Relaxed point defects in PbS (Cmcm)

Each is one defect in a periodic cell, named by the atoms that it adds and removes. Nearby atoms may have rearranged, and its site needn't be the most stable one. Unless it was free, the lattice is the bulk crystal's, which may come from another functional.

One interstitial Sn atom (Pb24S24Sn, charge +2), loosely relaxed in r2SCAN+rVV10:
49
Lattice="0 -11.7337 0 -6.1959 -5.8668 8.5164 -6.1959 -5.8668 -8.5164" pbc="T T T"
Sn -5.486 -15.676 -7.453
S -6.135 -13.302 -7.431
S -6.193 -10.084 -5.361
S -4.072 -4.053 -5.401
Pb -6.077 -7.42 -5.331
Pb -8.192 -13.123 -5.22
Pb -3.974 -13.03 -5.249
S -8.301 -15.727 -5.075
Pb -8.225 -10.158 -3.327
S -8.238 -19.226 -3.205
Pb -6.181 -16.055 -3.198
S -6.125 -13.357 -3.166
Pb -4.15 -10.185 -3.204
S -4.131 -7.481 -3.223
S -2.053 -9.904 -1.348
Pb -10.163 -18.924 -1.126
S -8.228 -15.859 -1.096
Pb -8.19 -13.16 -1.08
S -6.249 -9.919 -1.136
Pb -1.992 -7.295 -1.135
Pb -6.157 -7.198 -1.105
S -4.115 -4.174 -1.059
Pb -4.126 -13.239 -1.035
S -10.275 -9.935 -1.004
Pb -10.275 -16.032 1.043
S -2.046 -2.07 1.027
S -8.215 -19.207 1.077
Pb -6.199 -16.036 1.051
S -10.287 -13.352 1.065
S -6.177 -13.334 1.071
Pb -1.838 -11.167 1.066
Pb -8.165 -10.168 1.072
Pb -4.625 -9.97 1.056
S -4.118 -7.39 1.06
Pb -2.102 -4.668 1.07
S -4.089 -4.158 3.138
S -8.241 -15.854 3.183
Pb -8.205 -13.152 3.215
Pb -4.116 -13.222 3.156
S -6.238 -9.923 3.237
Pb -6.166 -7.203 3.242
S -8.234 -19.211 5.34
Pb -6.179 -16.028 5.27
S -6.108 -13.341 5.292
Pb -4.149 -10.193 5.354
S -4.135 -7.49 5.367
Pb -8.202 -10.146 5.475
Pb -6.063 -7.338 7.442
S -6.199 -10.015 7.452

One interstitial Sn atom (Pb24S24Sn, charge +4), loosely relaxed in r2SCAN+rVV10:
49
Lattice="0 -11.7337 0 -6.1959 -5.8668 8.5164 -6.1959 -5.8668 -8.5164" pbc="T T T"
Pb -6.863 -16.756 -7.572
S -6.153 -13.21 -7.414
S -8.285 -15.89 -5.38
S -4.203 -4.208 -5.359
Pb -8.245 -13.2 -5.341
S -6.23 -10.086 -5.282
Pb -6.161 -7.43 -5.27
Pb -4.129 -12.905 -4.764
Pb -8.25 -10.25 -3.266
S -8.26 -19.288 -3.243
Pb -6.243 -16.076 -3.138
S -6.267 -13.383 -3.122
Pb -4.184 -10.065 -3.135
S -4.176 -7.406 -3.098
Pb -10.393 -18.872 -1.597
S -8.305 -15.961 -1.11
S -6.23 -9.982 -1.099
S -2.131 -9.969 -1.105
Pb -6.279 -7.282 -1.068
Pb -2.08 -7.271 -1.062
S -4.166 -4.095 -1.054
Pb -8.343 -13.293 -1.041
Pb -4.184 -13.133 -0.979
S -10.423 -9.987 -0.994
Pb -10.366 -16.218 1.033
Sn -10.514 -20.592 1.12
S -8.415 -19.359 1.104
Pb -6.178 -16.058 1.063
S -10.383 -13.497 1.07
S -6.261 -13.318 1.074
S -2.101 -13.307 1.077
Pb -7.763 -10.576 1.062
Pb -4.178 -10.056 1.061
S -4.164 -7.401 1.075
Pb -2.14 -4.321 1.056
Pb -4.18 -13.143 3.115
S -4.163 -4.102 3.145
S -8.328 -15.945 3.211
Pb -8.393 -13.259 3.168
S -6.193 -10.007 3.197
Pb -6.234 -7.312 3.206
Pb -6.31 -16.07 5.229
Pb -4.105 -10.158 5.238
S -6.298 -13.385 5.255
S -4.152 -7.509 5.256
S -8.243 -19.237 5.414
Pb -8.254 -10.201 5.364
S -6.236 -10.116 7.385
Pb -6.059 -7.467 7.362

One interstitial Sn atom (Pb24S24Sn), loosely relaxed in r2SCAN+rVV10:
49
Lattice="0 -11.7337 0 -6.1959 -5.8668 8.5164 -6.1959 -5.8668 -8.5164" pbc="T T T"
S -6.158 -13.388 -7.405
Pb -6.143 -16.104 -7.341
S -6.328 -10.059 -5.663
Pb -4.157 -13.185 -5.355
Pb -8.248 -13.144 -5.353
Pb -6.218 -7.382 -5.446
S -8.255 -15.826 -5.288
S -4.149 -4.115 -5.199
S -8.256 -19.279 -3.196
Pb -6.245 -16.097 -3.226
S -6.232 -13.362 -3.178
Pb -5.016 -10.339 -3.17
Pb -8.291 -10.172 -3.19
S -4.151 -7.709 -3.194
S -4.155 -4.178 -1.203
S -8.27 -15.831 -1.12
Pb -4.172 -13.251 -1.061
Pb -8.26 -13.155 -1.055
Pb -2.066 -7.412 -1.148
Pb -10.322 -19.051 -1.022
Pb -6.185 -7.337 -1.041
S -10.216 -9.978 -0.721
S -6.284 -9.995 -0.721
S -2.067 -9.991 -0.669
Pb -2.081 -4.448 0.843
Pb -6.198 -16.144 0.93
Pb -10.376 -16.133 0.951
S -6.174 -13.43 1.048
S -2.067 -13.437 0.983
S -8.253 -19.241 1.143
S -10.339 -13.421 1.057
S -4.154 -7.524 1.105
Pb -4.162 -10.234 1.196
Pb -8.249 -10.23 1.272
S -8.264 -15.978 2.866
S -4.037 -4.222 2.851
Pb -4.096 -13.273 3.062
Pb -8.239 -13.362 3.192
Pb -6.149 -7.311 3.168
S -6.184 -9.973 3.314
S -8.242 -19.414 5.335
S -6.172 -13.558 5.334
Pb -8.278 -10.411 5.288
Pb -4.094 -10.237 5.289
S -4.084 -7.499 5.342
Sn -8.273 -16.812 5.399
Pb -5.342 -16.184 5.351
S -6.176 -10.064 7.316
Pb -6.143 -7.401 7.442

One interstitial Sn atom (Pb24S24Sn, charge +1, atomic moments summing to 0.6 μB), loosely relaxed in r2SCAN+rVV10:
49
Lattice="0 -11.7337 0 -6.1959 -5.8668 8.5164 -6.1959 -5.8668 -8.5164" pbc="T T T"
Pb -6.145 -16.095 -7.365
S -6.159 -13.393 -7.42
S -6.323 -10.039 -5.553
Pb -8.246 -13.162 -5.352
Pb -4.158 -13.214 -5.369
Pb -6.222 -7.339 -5.414
S -8.257 -15.852 -5.309
S -4.141 -4.144 -5.227
S -8.255 -19.273 -3.183
Pb -6.24 -16.067 -3.219
S -6.224 -13.341 -3.172
Pb -4.918 -10.294 -3.198
Pb -8.274 -10.176 -3.185
S -4.141 -7.683 -3.191
S -4.129 -4.179 -1.176
S -8.271 -15.851 -1.098
Pb -2.057 -7.431 -1.12
Pb -10.304 -19.034 -1.033
Pb -4.183 -13.252 -1.041
Pb -8.264 -13.166 -1.049
Pb -6.193 -7.326 -1.044
S -10.221 -9.993 -0.843
S -6.289 -10.018 -0.85
S -2.07 -10.037 -0.714
Pb -2.082 -4.425 0.871
Pb -10.378 -16.122 0.97
Pb -6.192 -16.134 0.95
S -2.067 -13.44 1.025
S -8.256 -19.267 1.113
S -10.353 -13.421 1.065
S -6.163 -13.432 1.064
S -4.157 -7.532 1.093
Pb -8.248 -10.236 1.243
Pb -4.155 -10.23 1.171
S -8.263 -15.99 2.878
S -4.035 -4.197 2.973
Pb -4.096 -13.227 3.1
Pb -8.247 -13.36 3.187
Pb -6.146 -7.332 3.154
S -6.199 -9.996 3.281
S -8.255 -19.431 5.32
Pb -5.432 -16.141 5.34
S -6.176 -13.534 5.335
Pb -8.271 -10.435 5.294
Pb -4.097 -10.205 5.293
S -4.097 -7.477 5.341
Sn -8.271 -16.884 5.375
S -6.196 -10.07 7.338
Pb -6.153 -7.407 7.47

One interstitial Sn atom (Pb24S24Sn, charge +3, atomic moments summing to 0.7 μB), loosely relaxed in r2SCAN+rVV10:
49
Lattice="0 -11.7337 0 -6.1959 -5.8668 8.5164 -6.1959 -5.8668 -8.5164" pbc="T T T"
S -6.166 -13.06 -7.403
S -8.296 -15.869 -5.392
Pb -8.211 -13.185 -5.352
S -6.19 -10.036 -5.32
Pb -6.101 -7.397 -5.269
S -4.116 -4.091 -5.141
Pb -4.037 -12.982 -4.875
S -8.225 -19.259 -3.273
Pb -8.268 -10.234 -3.29
Pb -6.222 -16.081 -3.166
Pb -4.188 -10.108 -3.161
S -6.248 -13.385 -3.148
S -4.199 -7.433 -3.086
Pb -10.261 -18.895 -1.506
S -10.324 -9.973 -1.236
S -8.313 -15.946 -1.103
Pb -8.289 -13.279 -1.063
S -6.258 -9.986 -1.074
S -2.127 -9.953 -1.096
Pb -6.255 -7.292 -1.07
Pb -4.184 -13.16 -1.008
Pb -2.036 -7.269 -1.031
S -4.177 -4.119 -1.047
Pb -10.363 -16.161 1.049
Pb -0.782 -10.963 0.962
Pb -4.236 -10.066 1.049
Sn -10.833 -20.843 1.085
S -8.613 -19.5 1.076
Pb -6.199 -16.065 1.065
S -10.341 -13.416 1.069
S -2.138 -13.376 1.086
S -6.257 -13.35 1.074
Pb -7.891 -10.506 1.063
S -4.176 -7.412 1.08
Pb -2.105 -4.35 1.068
Pb -4.174 -13.144 3.131
S -8.341 -15.928 3.211
Pb -8.332 -13.25 3.201
S -6.223 -10.015 3.172
Pb -6.258 -7.327 3.19
S -4.165 -4.109 3.15
S -4.178 -7.506 5.239
Pb -6.261 -16.06 5.261
S -6.267 -13.37 5.293
Pb -4.123 -10.16 5.265
S -8.211 -19.229 5.439
Pb -8.236 -10.196 5.413
S -6.191 -10.049 7.429
Pb -6.013 -7.404 7.36

One interstitial Sn atom (Pb24S24Sn, charge +4), relaxed in HSE06:
49
Lattice="0 -11.7337 0 -6.1959 -5.8668 8.5164 -6.1959 -5.8668 -8.5164" pbc="T T T"
Pb -6.88 -16.74 -7.562
S -6.159 -13.216 -7.414
S -8.307 -15.887 -5.373
S -4.203 -4.191 -5.365
Pb -8.244 -13.216 -5.349
S -6.229 -10.083 -5.285
Pb -6.15 -7.438 -5.281
Pb -4.12 -12.921 -4.765
Pb -8.243 -10.23 -3.275
S -8.254 -19.292 -3.246
Pb -6.251 -16.061 -3.133
S -6.266 -13.388 -3.123
Pb -4.186 -10.071 -3.137
S -4.178 -7.432 -3.097
Pb -10.38 -18.883 -1.595
S -8.304 -15.954 -1.115
S -6.222 -9.977 -1.097
S -2.142 -9.971 -1.111
Pb -6.267 -7.299 -1.074
Pb -2.082 -7.29 -1.061
Pb -8.35 -13.302 -1.041
Pb -4.183 -13.151 -0.977
S -10.419 -9.969 -0.995
S -4.165 -4.095 -1.044
Pb -10.364 -16.206 1.033
Sn -10.511 -20.583 1.113
S -8.411 -19.378 1.104
Pb -6.181 -16.034 1.063
S -10.379 -13.507 1.07
S -6.27 -13.319 1.072
S -2.1 -13.305 1.087
Pb -7.761 -10.562 1.066
Pb -4.182 -10.043 1.061
S -4.165 -7.407 1.081
Pb -2.135 -4.303 1.058
Pb -4.185 -13.157 3.109
S -4.161 -4.1 3.135
S -8.33 -15.94 3.211
Pb -8.4 -13.275 3.162
S -6.183 -10.002 3.197
Pb -6.225 -7.329 3.204
Pb -6.314 -16.05 5.222
S -6.303 -13.388 5.26
Pb -4.112 -10.154 5.253
S -4.159 -7.523 5.256
S -8.239 -19.245 5.417
Pb -8.249 -10.186 5.38
S -6.238 -10.101 7.387
Pb -6.054 -7.464 7.368

One interstitial Sn atom (Pb24S24Sn, charge +3, atomic moments summing to 0.6 μB), relaxed in HSE06:
49
Lattice="0 -11.7337 0 -6.1959 -5.8668 8.5164 -6.1959 -5.8668 -8.5164" pbc="T T T"
S -6.171 -13.05 -7.404
S -8.31 -15.865 -5.394
Pb -8.204 -13.193 -5.362
S -6.19 -10.041 -5.319
Pb -6.092 -7.413 -5.272
S -4.122 -4.065 -5.153
Pb -4.032 -12.991 -4.873
S -8.221 -19.266 -3.273
Pb -8.268 -10.217 -3.288
Pb -6.222 -16.067 -3.161
Pb -4.188 -10.108 -3.169
S -6.252 -13.391 -3.146
S -4.202 -7.452 -3.087
Pb -10.258 -18.904 -1.508
S -10.325 -9.949 -1.227
S -8.315 -15.935 -1.106
Pb -8.294 -13.286 -1.055
S -6.251 -9.98 -1.072
S -2.132 -9.95 -1.098
Pb -6.239 -7.304 -1.076
Pb -4.18 -13.179 -1.005
Pb -2.03 -7.282 -1.025
S -4.175 -4.12 -1.041
Pb -10.365 -16.144 1.047
Pb -0.799 -10.968 0.966
Sn -10.833 -20.817 1.081
S -8.613 -19.521 1.079
Pb -6.2 -16.047 1.067
S -10.346 -13.425 1.071
S -6.263 -13.355 1.071
S -2.14 -13.388 1.092
Pb -7.888 -10.484 1.067
Pb -4.24 -10.061 1.052
S -4.177 -7.425 1.08
Pb -2.103 -4.343 1.071
Pb -4.175 -13.168 3.126
S -4.162 -4.113 3.141
S -8.344 -15.921 3.208
Pb -8.333 -13.26 3.187
S -6.214 -10.006 3.174
Pb -6.237 -7.337 3.193
S -4.181 -7.517 5.238
Pb -6.256 -16.04 5.26
S -6.274 -13.372 5.297
Pb -4.122 -10.154 5.28
S -8.211 -19.24 5.435
Pb -8.241 -10.184 5.418
S -6.198 -10.042 7.423
Pb -6.009 -7.411 7.36

One interstitial Sn atom (Pb24S24Sn, charge +2), loosely relaxed in HSE06:
49
Lattice="0 -11.7337 0 -6.1959 -5.8668 8.5164 -6.1959 -5.8668 -8.5164" pbc="T T T"
Sn -5.504 -15.683 -7.456
S -6.121 -13.313 -7.429
S -6.191 -10.083 -5.361
S -4.08 -4.04 -5.42
Pb -6.073 -7.433 -5.333
Pb -8.19 -13.13 -5.234
Pb -3.97 -13.042 -5.242
S -8.295 -15.727 -5.08
Pb -8.215 -10.145 -3.332
S -8.238 -19.232 -3.203
Pb -6.189 -16.032 -3.185
S -6.13 -13.358 -3.162
Pb -4.141 -10.171 -3.206
S -4.132 -7.486 -3.222
S -2.048 -9.905 -1.339
Pb -10.158 -18.929 -1.135
S -8.227 -15.86 -1.093
Pb -8.194 -13.185 -1.081
S -6.244 -9.909 -1.133
Pb -1.993 -7.301 -1.129
Pb -6.162 -7.21 -1.108
S -4.115 -4.173 -1.058
Pb -4.125 -13.254 -1.04
S -10.283 -9.917 -0.992
Pb -10.267 -16.017 1.047
S -2.046 -2.059 1.024
S -8.219 -19.213 1.079
Pb -6.198 -16.02 1.052
S -10.294 -13.357 1.066
S -6.175 -13.339 1.069
Pb -1.828 -11.17 1.066
Pb -8.162 -10.149 1.075
Pb -4.633 -9.96 1.055
S -4.128 -7.391 1.063
Pb -2.102 -4.657 1.077
S -4.09 -4.16 3.14
S -8.24 -15.854 3.174
Pb -8.205 -13.175 3.209
Pb -4.116 -13.24 3.151
S -6.233 -9.911 3.233
Pb -6.172 -7.212 3.243
S -8.235 -19.215 5.34
Pb -6.191 -16.018 5.266
S -6.107 -13.35 5.292
Pb -4.139 -10.178 5.359
S -4.138 -7.499 5.37
Pb -8.201 -10.13 5.484
Pb -6.063 -7.348 7.438
S -6.199 -10.008 7.452

One interstitial Sn atom (Pb24S24Sn, charge +1, atomic moments summing to 0.6 μB), relaxed in HSE06:
49
Lattice="0 -11.7337 0 -6.1959 -5.8668 8.5164 -6.1959 -5.8668 -8.5164" pbc="T T T"
Pb -6.147 -16.083 -7.36
S -6.163 -13.404 -7.418
S -6.326 -10.033 -5.553
Pb -4.163 -13.226 -5.376
Pb -6.226 -7.352 -5.419
S -8.257 -15.851 -5.304
Pb -8.251 -13.18 -5.345
S -4.133 -4.139 -5.222
S -8.256 -19.281 -3.177
Pb -6.235 -16.049 -3.211
S -6.222 -13.348 -3.175
Pb -4.924 -10.269 -3.204
Pb -8.271 -10.169 -3.189
S -4.142 -7.694 -3.185
S -4.128 -4.173 -1.176
S -8.269 -15.857 -1.099
Pb -8.267 -13.192 -1.067
Pb -2.057 -7.43 -1.122
Pb -10.297 -19.045 -1.026
Pb -4.19 -13.264 -1.045
Pb -6.198 -7.337 -1.037
S -6.294 -10.01 -0.856
S -10.218 -9.984 -0.847
S -2.069 -10.023 -0.714
Pb -2.083 -4.406 0.88
Pb -10.379 -16.112 0.97
Pb -6.189 -16.12 0.954
S -2.066 -13.445 1.025
S -8.254 -19.274 1.117
S -10.356 -13.429 1.064
S -6.164 -13.437 1.064
S -4.156 -7.539 1.093
Pb -8.248 -10.22 1.24
Pb -4.15 -10.214 1.174
S -8.265 -15.98 2.864
S -4.028 -4.19 2.971
Pb -4.093 -13.241 3.093
Pb -6.14 -7.344 3.148
Pb -8.251 -13.365 3.191
S -6.206 -9.99 3.287
S -8.254 -19.444 5.317
Pb -5.418 -16.12 5.33
S -6.177 -13.546 5.341
Pb -8.272 -10.427 5.308
Pb -4.102 -10.184 5.301
S -4.102 -7.484 5.338
Sn -8.27 -16.895 5.365
S -6.2 -10.065 7.337
Pb -6.146 -7.418 7.467

One interstitial Sn atom (Pb24S24Sn), relaxed in HSE06:
49
Lattice="0 -11.7337 0 -6.1959 -5.8668 8.5164 -6.1959 -5.8668 -8.5164" pbc="T T T"
S -6.16 -13.397 -7.402
Pb -6.144 -16.089 -7.333
S -6.327 -10.052 -5.666
Pb -6.218 -7.394 -5.452
Pb -4.159 -13.196 -5.361
S -8.255 -15.823 -5.278
Pb -8.251 -13.164 -5.345
S -4.143 -4.108 -5.192
S -8.257 -19.292 -3.186
Pb -6.242 -16.076 -3.215
S -6.231 -13.364 -3.182
Pb -5.022 -10.333 -3.179
Pb -8.282 -10.166 -3.194
S -4.156 -7.74 -3.184
Pb -2.064 -7.416 -1.154
S -4.156 -4.17 -1.202
S -8.269 -15.835 -1.121
Pb -4.174 -13.263 -1.065
Pb -8.263 -13.18 -1.073
Pb -10.317 -19.061 -1.016
Pb -6.186 -7.345 -1.034
S -10.22 -9.965 -0.722
S -6.283 -9.985 -0.726
S -2.064 -9.98 -0.667
Pb -2.081 -4.43 0.85
Pb -10.38 -16.123 0.949
Pb -6.195 -16.132 0.931
S -2.068 -13.442 0.985
S -8.251 -19.25 1.148
S -10.343 -13.43 1.057
S -6.174 -13.437 1.051
S -4.154 -7.53 1.106
Pb -4.156 -10.216 1.2
Pb -8.251 -10.215 1.266
S -4.033 -4.214 2.845
S -8.266 -15.971 2.85
Pb -4.098 -13.285 3.056
Pb -8.243 -13.37 3.197
Pb -6.147 -7.32 3.16
S -6.19 -9.966 3.322
S -8.244 -19.407 5.333
Pb -5.323 -16.184 5.337
S -6.169 -13.594 5.341
Pb -8.281 -10.391 5.303
Pb -4.098 -10.214 5.299
S -4.088 -7.501 5.338
Sn -8.272 -16.804 5.388
S -6.179 -10.054 7.314
Pb -6.143 -7.408 7.439
